Relaxed structures from a DFT study of O on As's site in AlAs (F-43m)

They can include metastable forms and reference structures, such as a clean host or a free molecule. Learned potentials proposed many of the starting structures, and made any amorphous part.

A periodic cell (Al128As127O, charge +1), relaxed in HSE06:
256
Lattice="-11.3649 11.3649 11.3649 11.3649 -11.3649 11.3649 11.3649 11.3649 -11.3649" pbc="T T T"
Al 11.724 8.667 -8.667
Al 8.524 11.332 -8.521
As 10.085 9.933 -7.226
As 7.127 7.117 -7.117
As 12.828 7.116 -7.116
As 7.119 12.776 -7.106
Al 8.603 8.531 -5.754
Al 5.701 5.688 -5.688
Al 11.367 5.702 -5.702
Al 5.691 11.363 -5.681
As 7.105 4.261 -4.261
As 12.783 4.274 -4.274
As 4.274 7.101 -4.265
As 9.956 7.112 -4.273
As 7.154 9.936 -4.308
As 4.268 12.788 -4.259
Al 5.713 8.524 -2.866
Al 5.687 2.837 -2.837
Al 11.361 2.848 -2.848
Al 17.032 2.848 -2.848
Al 2.851 5.685 -2.836
Al 8.528 5.686 -2.849
Al 14.199 5.678 -2.833
Al 11.37 8.527 -2.84
Al 2.847 11.364 -2.84
Al 8.528 11.361 -2.846
Al 5.678 14.214 -2.836
Al 2.833 17.119 -2.762
As 7.096 1.412 -1.412
As 12.783 1.425 -1.425
As 18.452 1.425 -1.425
As 4.258 4.245 -1.411
As 9.939 4.261 -1.421
As 15.621 4.26 -1.415
As 1.426 7.106 -1.421
As 7.105 7.097 -1.423
As 12.781 7.103 -1.415
As 4.28 9.939 -1.437
As 9.944 9.942 -1.419
As 1.422 12.784 -1.421
As 7.103 12.786 -1.426
As 4.253 15.638 -1.409
As 1.431 18.591 -1.279
Al 5.67 -0.004 0.004
Al 11.365 0.002 -0.002
Al 17.032 0.001 -0.001
Al 2.844 2.841 0.033
Al 8.518 2.836 0.004
Al 14.2 2.84 0.004
Al -0.001 5.698 -0.001
Al 5.683 5.673 0.002
Al 11.359 5.679 0.003
Al 2.852 8.527 -0.004
Al 8.524 8.517 0.001
Al 5.685 11.362 -0.005
Al 2.837 14.205 0.005
Al 0.004 17.059 0.004
As 7.097 -1.426 1.426
As 12.789 -1.418 1.418
As 18.457 -1.419 1.419
As 4.138 1.279 1.432
As 9.946 1.421 1.423
As 15.623 1.422 1.427
As 7.056 4.211 1.429
As 1.419 4.272 1.419
As 12.783 4.261 1.424
As -1.422 7.106 1.427
As 4.266 7.101 1.419
As 9.927 7.084 1.426
As 1.417 9.94 1.418
As 7.103 9.94 1.418
As -1.421 12.784 1.423
As 4.261 12.78 1.417
As 1.425 15.633 1.426
As -1.28 18.591 1.432
O 1.759 -1.76 1.759
Al 2.697 -0.36 2.698
Al 11.367 -2.837 2.837
Al 17.041 -2.844 2.844
Al 8.525 -0.005 2.838
Al 0.033 2.841 2.844
Al 5.61 2.762 2.834
Al 11.365 2.84 2.848
Al 2.843 5.689 2.844
Al 8.498 5.651 2.841
Al 14.206 5.679 2.844
Al 5.686 8.521 2.842
Al 11.36 8.512 2.837
Al -2.841 11.364 2.848
Al 2.837 11.362 2.837
Al 8.524 11.361 2.836
Al 0.005 14.205 2.838
Al 5.686 14.198 2.835
Al -2.762 17.119 2.834
Al 5.712 -2.867 2.867
Al 14.202 0.004 2.852
Al 17.045 2.836 2.851
Al -2.836 5.685 2.851
Al -0.005 8.527 2.852
Al 2.866 17.018 2.867
As 1.431 1.279 4.139
As 4.248 -1.464 4.249
As 4.248 4.237 4.248
As 7.127 -4.278 4.278
As 12.791 -4.256 4.256
As 9.949 -1.417 4.262
As 15.628 -1.419 4.266
As 7.091 1.409 4.253
As 12.791 1.437 4.281
As -1.412 4.245 4.259
As 9.942 4.259 4.268
As 15.628 4.265 4.275
As -4.266 7.101 4.275
As 1.418 7.101 4.266
As 7.099 7.09 4.264
As 12.783 7.099 4.264
As -1.438 9.939 4.281
As 4.256 9.939 4.256
As 9.943 9.938 4.258
As -4.259 12.788 4.268
As 1.416 12.78 4.262
As 7.104 12.779 4.257
As -1.409 15.638 4.253
As 4.278 15.603 4.278
Al 2.834 2.762 5.611
Al 5.689 -5.689 5.689
Al 11.363 -5.67 5.67
Al 2.866 -2.867 5.712
Al 8.532 -2.835 5.687
Al 14.209 -2.842 5.686
Al 0.004 -0.004 5.671
Al 5.663 -0.003 5.663
Al 11.367 0.005 5.686
Al -2.837 2.837 5.688
Al 8.516 2.836 5.678
Al 14.205 2.866 5.714
Al -5.689 5.688 5.701
Al 0.001 5.673 5.684
Al 5.676 5.664 5.677
Al 11.366 5.681 5.692
Al -2.867 8.524 5.714
Al 2.841 8.521 5.686
Al 8.529 8.514 5.68
Al -5.682 11.363 5.692
Al -0.006 11.362 5.686
Al 5.669 11.367 5.67
Al -2.837 14.214 5.678
Al 2.834 14.198 5.687
As 7.107 -7.107 7.107
As 12.799 -7.084 7.084
As 4.277 -4.278 7.127
As 9.95 -4.257 7.104
As 1.425 -1.426 7.097
As 7.09 -1.419 7.091
As 12.789 -1.418 7.104
As -1.413 1.412 7.097
As 4.253 1.409 7.092
As 9.943 1.426 7.103
As 1.428 4.211 7.057
As -4.262 4.261 7.106
As 7.103 4.259 7.103
As -7.117 7.117 7.127
As -1.423 7.097 7.106
As 4.263 7.09 7.1
As 9.953 7.106 7.12
As 1.418 9.941 7.104
As 7.084 9.93 7.084
As -7.107 12.776 7.12
As -1.426 12.786 7.103
As 4.256 12.779 7.104
As 12.793 4.308 7.154
As -4.308 9.936 7.154
Al 11.342 -8.475 8.475
Al 8.516 -5.667 8.517
Al 5.686 -2.835 8.532
Al 11.368 -2.836 8.525
Al 2.837 -0.005 8.525
Al 8.517 0.003 8.517
Al 0.003 2.836 8.519
Al 5.678 2.836 8.516
Al 11.368 2.846 8.529
Al -2.849 5.687 8.529
Al 2.84 5.651 8.499
Al 8.528 5.677 8.528
Al 0 8.517 8.525
Al 5.68 8.514 8.529
Al 11.398 8.521 8.524
Al -8.521 11.332 8.524
Al -2.847 11.361 8.529
Al 2.835 11.361 8.525
Al 8.474 11.387 8.475
Al -5.755 8.531 8.603
As 12.806 -9.897 9.897
As 9.939 -7.087 9.94
As 4.261 -1.417 9.95
As 9.939 -1.419 9.94
As 1.422 1.421 9.946
As 7.103 1.426 9.944
As -1.422 4.261 9.939
As 4.268 4.259 9.942
As 1.426 7.084 9.928
As -1.419 9.942 9.944
As 4.258 9.938 9.943
As 9.897 9.924 9.897
As 7.104 -4.257 9.95
As 9.952 4.268 9.953
As -4.274 7.112 9.956
As 7.119 7.106 9.954
As -7.226 9.933 10.086
Al 11.016 -11.016 11.016
Al 8.474 -8.475 11.342
Al 5.669 -5.67 11.363
Al 2.837 -2.837 11.367
Al 8.524 -2.836 11.369
Al -0.003 0.002 11.366
Al 5.685 0.005 11.368
Al 11.362 -0.001 11.363
Al -2.848 2.848 11.362
Al 2.847 2.84 11.365
Al 8.528 2.846 11.368
Al -5.702 5.702 11.368
Al 0.002 5.679 11.36
Al 5.691 5.681 11.367
Al -2.84 8.527 11.37
Al 2.837 8.513 11.361
Al 8.524 8.521 11.398
Al -8.668 8.667 11.725
As 9.897 -9.897 12.806
As 7.084 -7.084 12.799
As 4.256 -4.256 12.791
As 1.417 -1.418 12.789
As 7.103 -1.418 12.789
As -1.426 1.425 12.784
As 4.28 1.437 12.791
As -4.275 4.274 12.784
As 1.424 4.261 12.783
As 7.154 4.308 12.794
As -7.117 7.116 12.828
As -1.416 7.103 12.782
As 4.264 7.099 12.784
Al 5.686 -2.842 14.209
Al 2.852 0.004 14.202
Al 0.003 2.84 14.201
Al 5.713 2.866 14.206
Al -2.833 5.678 14.2
Al 2.844 5.679 14.207
As 4.266 -1.419 15.629
As 1.426 1.422 15.623
As -1.415 4.261 15.622
As 4.274 4.265 15.629
Al 2.844 -2.844 17.041
Al -0.001 0.001 17.032
Al -2.849 2.848 17.032
Al 2.851 2.836 17.045
As 1.419 -1.419 18.458
As -1.426 1.425 18.452

A periodic cell (Al128As127O, net moment 1 μB), relaxed in HSE06:
256
Lattice="-11.3649 11.3649 11.3649 11.3649 -11.3649 11.3649 11.3649 11.3649 -11.3649" pbc="T T T"
Al 11.724 8.679 -8.679
Al 8.553 11.361 -8.538
As 10.081 9.933 -7.226
As 7.128 7.118 -7.118
As 12.816 7.115 -7.115
As 7.121 12.775 -7.109
Al 8.606 8.537 -5.759
Al 5.702 5.691 -5.691
Al 11.371 5.701 -5.701
Al 5.694 11.366 -5.685
As 7.106 4.262 -4.262
As 12.783 4.272 -4.272
As 4.273 7.101 -4.265
As 9.955 7.112 -4.274
As 7.152 9.936 -4.308
As 4.268 12.787 -4.26
Al 8.529 5.688 -2.85
Al 5.713 8.524 -2.867
Al 5.682 2.838 -2.838
Al 11.362 2.846 -2.846
Al 17.037 2.844 -2.844
Al 2.848 5.678 -2.839
Al 14.201 5.678 -2.833
Al 11.37 8.528 -2.843
Al 2.847 11.365 -2.841
Al 8.528 11.363 -2.85
Al 5.677 14.215 -2.836
Al 2.828 17.124 -2.759
As 7.093 1.412 -1.413
As 12.785 1.424 -1.424
As 18.454 1.426 -1.426
As 4.255 4.244 -1.41
As 9.938 4.261 -1.421
As 15.622 4.261 -1.415
As 1.426 7.101 -1.42
As 7.105 7.097 -1.422
As 12.781 7.103 -1.416
As 4.279 9.938 -1.436
As 9.944 9.943 -1.42
As 1.422 12.785 -1.421
As 7.103 12.786 -1.426
As 4.252 15.639 -1.41
As 1.432 18.591 -1.284
Al 5.662 -0.005 0.005
Al 11.365 0.002 -0.002
Al 17.047 -0.001 0.001
Al 2.826 2.812 0.003
Al 8.515 2.836 0.002
Al 14.205 2.839 0.005
Al 0.001 5.682 0.001
Al 5.679 5.67 -0.001
Al 11.36 5.679 0.003
Al 2.85 8.523 -0.006
Al 8.524 8.517 0
Al 5.686 11.362 -0.004
Al 2.837 14.208 0.006
Al 0.005 17.068 0.005
As 7.095 -1.426 1.426
As 12.79 -1.417 1.417
As 18.478 -1.418 1.418
As 4.138 1.284 1.432
As 9.945 1.421 1.422
As 15.628 1.42 1.426
As 7.057 4.213 1.429
As 1.417 4.252 1.417
As 12.784 4.261 1.425
As -1.421 7.101 1.426
As 4.263 7.097 1.42
As 9.928 7.085 1.427
As 1.417 9.939 1.417
As 7.103 9.94 1.42
As -1.421 12.785 1.422
As 4.261 12.781 1.417
As 1.426 15.635 1.426
As -1.284 18.591 1.432
O 1.835 -1.835 1.835
Al 2.686 -0.359 2.686
Al 11.368 -2.837 2.837
Al 17.054 -2.835 2.835
Al 8.522 -0.006 2.837
Al 0.003 2.812 2.826
Al 5.605 2.759 2.828
Al 11.365 2.84 2.847
Al 17.052 2.839 2.848
Al -2.84 5.678 2.848
Al 2.835 5.675 2.835
Al 8.497 5.652 2.841
Al 14.206 5.681 2.847
Al 5.683 8.518 2.842
Al 11.359 8.514 2.842
Al -2.841 11.365 2.847
Al 2.837 11.362 2.837
Al 8.525 11.36 2.84
Al 0.005 14.208 2.837
Al 5.686 14.198 2.837
Al -2.759 17.124 2.828
Al 5.701 -2.866 2.866
Al 14.206 0.005 2.851
Al -0.006 8.523 2.851
Al 2.866 17.029 2.866
As 1.432 1.284 4.139
As 4.249 -1.452 4.25
As 4.247 4.236 4.247
As 7.124 -4.276 4.276
As 12.791 -4.256 4.256
As 9.949 -1.417 4.261
As 15.632 -1.42 4.263
As 7.09 1.41 4.253
As 12.791 1.436 4.28
As -1.411 4.244 4.256
As 9.942 4.26 4.268
As 15.629 4.265 4.274
As -4.266 7.101 4.274
As 1.419 7.097 4.263
As 7.099 7.091 4.264
As 12.784 7.102 4.268
As -1.437 9.938 4.28
As 4.255 9.939 4.256
As 9.944 9.939 4.264
As -4.26 12.787 4.268
As 1.416 12.781 4.261
As 7.103 12.78 4.258
As -1.41 15.639 4.253
As 4.276 15.606 4.276
Al 2.828 2.759 5.606
Al 5.69 -5.69 5.69
Al 11.367 -5.673 5.673
Al 2.865 -2.866 5.701
Al 8.531 -2.837 5.687
Al 14.212 -2.842 5.683
Al 0.005 -0.006 5.662
Al 5.663 -0.007 5.664
Al 11.368 0.004 5.686
Al -2.839 2.838 5.683
Al 8.514 2.836 5.677
Al 14.205 2.867 5.713
Al -5.691 5.691 5.703
Al -0.001 5.67 5.68
Al 5.674 5.662 5.674
Al 11.363 5.685 5.695
Al -2.868 8.524 5.713
Al 2.841 8.518 5.683
Al 8.525 8.516 5.687
Al -5.686 11.366 5.695
Al -0.005 11.362 5.686
Al 5.673 11.362 5.673
Al -2.836 14.215 5.677
Al 2.836 14.198 5.687
As 7.107 -7.107 7.107
As 12.79 -7.091 7.091
As 4.276 -4.276 7.124
As 9.949 -4.258 7.103
As 1.426 -1.426 7.095
As 7.093 -1.419 7.093
As 12.79 -1.42 7.104
As -1.413 1.412 7.093
As 4.252 1.41 7.091
As 9.943 1.426 7.104
As 1.428 4.213 7.057
As -4.262 4.262 7.106
As 7.102 4.259 7.103
As -7.118 7.118 7.128
As -1.423 7.097 7.105
As 4.264 7.091 7.1
As 9.954 7.109 7.121
As 1.42 9.94 7.104
As 7.09 9.94 7.091
As -7.109 12.775 7.121
As -1.427 12.786 7.104
As 4.258 12.78 7.103
As 12.793 4.308 7.152
As -4.308 9.936 7.152
Al 11.347 -8.5 8.5
Al 8.521 -5.673 8.521
Al 5.686 -2.837 8.532
Al 11.37 -2.84 8.526
Al 2.837 -0.006 8.522
Al 8.518 0.002 8.519
Al 0.002 2.836 8.515
Al 5.677 2.836 8.514
Al 11.367 2.85 8.529
Al -2.851 5.688 8.529
Al 2.84 5.652 8.497
Al 8.526 5.682 8.527
Al 0 8.517 8.524
Al 5.687 8.516 8.526
Al -2.85 11.363 8.529
Al 2.84 11.36 8.526
Al 8.5 11.382 8.5
Al -5.76 8.537 8.606
Al 11.368 8.538 8.553
Al -8.539 11.361 8.553
As 12.761 -9.917 9.916
As 9.938 -7.09 9.939
As 7.103 -4.258 9.95
As 4.261 -1.417 9.949
As 9.94 -1.421 9.941
As 1.422 1.421 9.945
As 7.103 1.426 9.944
As -1.421 4.261 9.939
As 4.268 4.26 9.942
As 1.427 7.085 9.929
As -1.42 9.943 9.944
As 4.263 9.939 9.944
As 9.916 9.968 9.917
As 9.952 4.272 9.952
As -4.275 7.112 9.955
As 7.121 7.109 9.955
As -7.227 9.933 10.081
Al 11.314 -11.315 11.314
Al 8.5 -8.501 11.348
Al 5.673 -5.673 11.368
Al 2.837 -2.837 11.368
Al 8.525 -2.84 11.37
Al -0.002 0.002 11.366
Al 5.686 0.004 11.368
Al 11.362 -0.001 11.363
Al -2.847 2.846 11.363
Al 2.847 2.841 11.365
Al 8.529 2.85 11.367
Al -5.702 5.701 11.372
Al 0.003 5.679 11.361
Al 5.694 5.685 11.364
Al -2.843 8.528 11.371
Al 2.842 8.514 11.359
Al 8.553 8.538 11.369
Al -8.679 8.679 11.725
As 9.917 -9.917 12.761
As 7.09 -7.091 12.79
As 4.255 -4.256 12.791
As 1.417 -1.417 12.791
As 7.103 -1.42 12.79
As -1.425 1.424 12.786
As 4.279 1.436 12.792
As -4.272 4.272 12.784
As 1.425 4.261 12.785
As 7.152 4.308 12.794
As -7.116 7.116 12.817
As -1.416 7.103 12.782
As 4.267 7.102 12.784
Al 5.683 -2.842 14.212
Al 2.85 0.005 14.207
Al 0.005 2.839 14.205
Al 5.713 2.867 14.205
Al -2.834 5.678 14.202
Al 2.847 5.681 14.206
As 4.263 -1.42 15.633
As 1.426 1.42 15.628
As -1.415 4.261 15.623
As 4.274 4.265 15.629
Al 0.001 -0.001 17.048
Al -2.844 2.844 17.038
Al 2.835 -2.835 17.055
Al 2.848 2.839 17.052
As 1.417 -1.418 18.478
As -1.427 1.426 18.455

A periodic cell (Al128As127O, charge -1), relaxed in HSE06:
256
Lattice="-11.3649 11.3649 11.3649 11.3649 -11.3649 11.3649 11.3649 11.3649 -11.3649" pbc="T T T"
Al 11.354 8.546 -8.513
As 7.107 7.104 -7.093
As 12.775 7.139 -7.088
As 9.925 9.958 -7.086
As 7.09 12.79 -7.088
Al 5.682 5.693 -5.666
Al 11.371 5.69 -5.684
Al 8.511 8.533 -5.66
Al 5.666 11.371 -5.659
Al 8.508 14.207 -5.657
Al 11.325 11.373 -5.639
As 9.941 7.103 -4.257
As 15.636 7.073 -4.306
As 4.263 7.118 -4.23
As 7.082 9.951 -4.231
As 4.259 12.79 -4.23
As 9.88 12.775 -4.196
As 7.09 15.617 -4.228
Al 14.209 5.68 -2.865
Al 8.524 5.677 -2.842
Al 11.351 8.531 -2.833
Al 5.672 8.552 -2.783
Al 2.844 11.411 -2.751
Al 5.656 14.212 -2.777
Al 8.421 11.378 -2.736
As 4.253 15.724 -1.464
As 4.26 4.247 -1.428
As 9.955 4.251 -1.432
As 15.631 4.266 -1.431
As 7.1 7.088 -1.414
As 12.785 7.099 -1.431
As 9.924 9.946 -1.405
As 4.262 9.979 -1.325
As 6.942 12.745 -1.248
As 1.593 12.904 -1.247
Al 17.037 0.006 -0.006
Al 22.722 0.006 -0.003
Al 2.83 2.83 -0.01
Al 8.536 2.832 -0.007
Al 14.213 2.845 -0.007
Al 19.876 2.838 -0.008
Al 5.68 5.662 0.003
Al 11.373 5.672 -0.005
Al 2.834 8.488 -0.006
Al 8.527 8.499 0.006
Al 14.203 8.521 -0.004
Al 0.089 11.411 0.004
Al 11.341 11.372 0.018
Al 8.457 14.216 0.025
Al 5.528 11.327 0.34
Al 3.114 14.403 0.274
As 1.415 -1.408 1.422
As 7.108 -1.413 1.425
As 18.451 -1.408 1.426
As 4.261 1.418 1.421
As 9.955 1.416 1.422
As 15.622 1.423 1.425
As 21.297 1.422 1.422
As 1.412 4.247 1.42
As 7.11 4.243 1.42
As 12.793 4.257 1.423
As -1.39 7.118 1.423
As 4.267 7.079 1.427
As 9.952 7.082 1.424
As 12.779 9.942 1.416
As 1.515 9.979 1.422
As -1.389 12.79 1.419
As 9.905 12.78 1.426
As 6.954 15.527 1.428
As 1.376 15.724 1.413
As 4.256 18.468 1.416
As 7.134 9.879 1.467
O 4.578 12.045 1.737
Al 5.03 13.925 2.19
Al 3.18 11.327 2.687
Al 17.045 -2.842 2.85
Al 14.203 -0.009 2.847
Al -0.01 2.834 2.85
Al 11.38 2.83 2.847
Al 17.046 2.848 2.846
Al -2.826 5.693 2.842
Al 2.843 5.662 2.84
Al 8.538 5.653 2.846
Al 14.208 5.686 2.845
Al 11.354 8.527 2.842
Al 0.058 8.552 2.831
Al -2.819 11.371 2.826
Al 0.063 14.212 2.816
Al -2.826 17.048 2.846
Al 2.833 0.004 2.855
Al 8.533 -0.002 2.851
Al 19.874 0.008 2.851
Al 5.691 2.828 2.851
Al 5.715 8.462 2.874
Al 8.464 11.389 2.886
Al 2.819 17.062 2.867
As 1.592 12.745 4.101
As 6.893 12.862 4.053
As 4.269 15.527 4.114
As -1.391 9.951 4.242
As -4.247 12.79 4.25
As 12.776 -4.26 4.277
As 4.265 -1.413 4.268
As 9.95 -1.422 4.278
As 15.623 -1.425 4.275
As 1.397 1.414 4.287
As 7.125 1.421 4.284
As 12.795 1.414 4.277
As 4.26 4.243 4.269
As 9.959 4.244 4.271
As -1.43 4.254 4.273
As 15.628 4.267 4.271
As -4.253 7.104 4.267
As 1.426 7.088 4.26
As 7.129 7.052 4.288
As 12.782 7.108 4.262
As 4.307 9.879 4.293
As 9.93 9.949 4.258
As -1.388 15.617 4.25
Al 0.104 11.378 5.581
Al 5.726 11.389 5.623
Al 2.866 14.216 5.617
Al 8.392 14.158 5.552
Al 5.645 16.971 5.587
Al 8.511 -2.859 5.671
Al 2.838 -2.828 5.695
Al 14.199 -2.833 5.71
Al 5.691 -0.002 5.693
Al 11.378 -0.004 5.712
Al 2.833 2.832 5.696
Al 8.56 2.829 5.72
Al 14.213 2.842 5.702
Al -5.678 5.683 5.698
Al -0.002 5.677 5.684
Al 5.686 5.653 5.698
Al 11.367 5.68 5.689
Al -2.82 8.533 5.671
Al 2.846 8.499 5.687
Al 8.527 8.522 5.687
Al 11.344 11.373 5.674
Al -2.816 14.207 5.668
As -1.355 12.775 7.04
As 9.877 12.802 7.036
As 9.94 -4.263 7.1
As 1.412 -1.411 7.12
As 7.119 -1.422 7.11
As 4.262 1.416 7.115
As 7.112 4.244 7.119
As 1.408 4.251 7.115
As 12.79 4.269 7.111
As -1.417 7.103 7.101
As 4.264 7.082 7.112
As 9.947 7.104 7.107
As 1.435 9.946 7.084
As 7.098 9.949 7.09
As -4.245 9.958 7.085
As 4.266 12.78 7.065
As -4.251 15.619 7.095
As 1.435 15.615 7.074
As 7.082 15.613 7.059
As 12.809 -1.397 7.154
As 10.004 1.433 7.164
Al 8.504 -5.698 8.492
Al 14.198 -5.7 8.515
Al 5.684 -2.863 8.501
Al 11.367 -2.842 8.527
Al 2.835 0.003 8.54
Al 8.552 -0.004 8.538
Al -0.025 2.839 8.543
Al 5.688 2.83 8.539
Al -2.844 5.69 8.531
Al 2.835 5.672 8.533
Al 8.529 5.68 8.527
Al 14.196 5.734 8.496
Al -5.673 8.546 8.514
Al 0.008 8.531 8.511
Al 5.682 8.527 8.514
Al 11.358 8.545 8.518
Al -2.799 11.373 8.485
Al 2.858 11.372 8.5
Al 8.514 11.373 8.504
Al -5.675 14.199 8.515
Al 0.018 14.204 8.5
Al 5.67 14.203 8.494
Al 11.459 2.842 8.619
As 9.926 -7.11 9.928
As 7.117 -4.26 9.936
As 12.777 -4.288 9.937
As 4.267 -1.434 9.936
As 9.952 4.269 9.95
As -4.248 7.139 9.935
As 1.41 7.099 9.945
As 7.102 7.108 9.942
As 12.776 7.137 9.936
As 4.256 9.942 9.939
As -7.103 9.957 9.94
As -1.405 9.954 9.937
As 9.931 9.961 9.937
As -4.238 12.779 9.922
As 1.434 12.786 9.933
As 7.089 12.789 9.932
As 9.994 -1.397 9.969
As 1.409 1.421 9.958
As 7.117 1.414 9.955
As -1.451 4.251 9.96
As 4.263 4.257 9.953
Al -5.658 5.697 11.344
Al 5.688 -5.678 11.357
Al 11.355 -5.7 11.358
Al 8.55 -2.833 11.359
Al 5.687 -0.009 11.363
Al 2.833 2.845 11.373
Al 8.542 2.842 11.373
Al -0.024 5.68 11.369
Al 5.685 5.686 11.368
Al 11.337 5.734 11.355
Al -8.519 8.532 11.37
Al -2.83 8.537 11.363
Al 2.836 8.521 11.363
Al 8.506 8.546 11.363
Al -5.67 11.368 11.358
Al 0.015 11.368 11.36
As 7.108 -7.095 12.788
As 4.265 -4.262 12.784
As 7.116 -1.425 12.783
As 4.265 1.423 12.782
As 1.409 4.266 12.791
As 7.112 4.267 12.788
As -1.465 7.073 12.796
As 4.259 7.103 12.789
As 9.922 7.141 12.791
As 1.411 9.931 12.792
Al 5.69 -2.842 14.205
Al 2.834 0.006 14.197
Al -0.031 2.838 14.194
Al 5.686 2.848 14.206
Al -2.937 5.606 14.17
Al 2.832 5.686 14.213
Al -5.693 8.521 14.196
Al -0.024 8.502 14.208
As 4.266 -1.408 15.611
As 1.408 1.424 15.614
As -1.466 4.248 15.607
As 4.263 4.27 15.632
As -4.28 7.088 15.61
Al 2.839 -2.819 17.031
Al 5.691 0.008 17.033
Al 2.833 2.838 17.035
Al -0.033 5.667 17.029
As 4.266 -4.224 18.447
As 1.413 -1.404 18.456
As 4.262 1.422 18.457
As 1.403 4.255 18.451
Al -0.044 2.832 19.846
Al 2.837 0.006 19.881
As 1.396 1.426 21.285
